Relaxed structures from a DFT study of a free-standing (100) film of 7 cation layers cut from antipolar orthorhombic (Pbca) HfO2; indexed on a 10.0 × 5.2 × 5.0 Å cell, bare

They can include metastable forms, forms that only their symmetry keeps from distorting, and reference structures, such as a clean host or a free molecule. Many lattices were held, and may come from another functional. Learned potentials proposed many of the starting structures, and made any amorphous part.

A film (14 Hf and 28 O atoms), relaxed in r2SCAN+rVV10:
42
Lattice="5.0416 0 0 0 5.2154 0 0 0 30.9" pbc="T T F"
O 1.919 3.015 7.003
O 4.444 0.177 7.06
Hf 0.659 1.63 7.704
Hf 3.169 4.215 8.08
O 4.275 2.476 8.727
O 1.832 0.481 8.787
O 1.983 3.314 9.74
O 4.333 4.669 9.868
Hf 3.754 2.81 10.75
Hf 1.212 4.973 10.682
O 2.523 1.218 11.587
O 0.025 1.384 11.597
O 0.026 3.851 12.106
O 2.53 3.94 12.113
Hf 3.817 0.18 12.978
Hf 1.302 2.399 13.005
O 0.664 0.633 13.929
O 3.196 1.944 13.924
O 3.194 4.559 14.739
O 0.675 3.24 14.754
Hf 3.824 2.789 15.679
Hf 1.303 5.019 15.68
O 0.005 1.236 16.594
O 2.526 1.355 16.591
O 2.547 3.841 17.062
O 0.025 3.967 17.064
Hf 3.769 0.187 17.977
Hf 1.248 2.407 17.976
O 1.875 0.632 18.907
O 4.396 1.963 18.908
O 1.898 3.255 19.727
O 4.418 4.556 19.728
Hf 3.784 2.831 20.668
Hf 1.263 4.979 20.668
O 2.502 1.282 21.491
O 5.023 1.314 21.491
O 0.047 3.798 22.102
O 2.567 4.012 22.103
Hf 3.876 0.333 22.915
Hf 1.355 2.263 22.916
O 0.496 0.78 23.897
O 3.016 1.814 23.897

A film (14 Hf and 28 O atoms), relaxed in r2SCAN+rVV10:
42
Lattice="5.0416 0 0 0 5.2154 0 0 0 30.9" pbc="T T F"
O 4.415 0.175 7.049
O 1.888 3.012 6.988
Hf 0.629 1.629 7.693
Hf 3.138 4.213 8.066
O 4.241 2.472 8.713
O 1.798 0.476 8.775
O 1.946 3.305 9.724
O 4.297 4.662 9.855
Hf 3.717 2.802 10.735
Hf 1.176 4.964 10.668
O 2.486 1.209 11.573
O 5.03 1.376 11.582
O 5.03 3.842 12.091
O 2.492 3.93 12.098
Hf 3.779 0.17 12.964
Hf 1.264 2.39 12.991
O 0.626 0.623 13.914
O 3.157 1.934 13.909
O 0.635 3.229 14.739
O 3.155 4.549 14.724
Hf 3.784 2.779 15.665
Hf 1.263 5.008 15.665
O 5.006 1.225 16.579
O 2.485 1.345 16.576
O 2.508 3.831 17.047
O 5.027 3.956 17.05
Hf 3.73 0.177 17.962
Hf 1.209 2.395 17.961
O 1.836 0.622 18.896
O 4.357 1.951 18.897
O 1.869 3.239 19.708
O 4.389 4.549 19.71
Hf 3.752 2.823 20.658
Hf 1.231 4.964 20.658
O 0.037 1.311 21.475
O 2.558 1.26 21.474
O 2.46 3.875 22.104
O 4.981 3.912 22.104
Hf 3.701 0.314 22.911
Hf 1.18 2.258 22.911
O 2.08 0.806 23.912
O 4.6 1.766 23.911
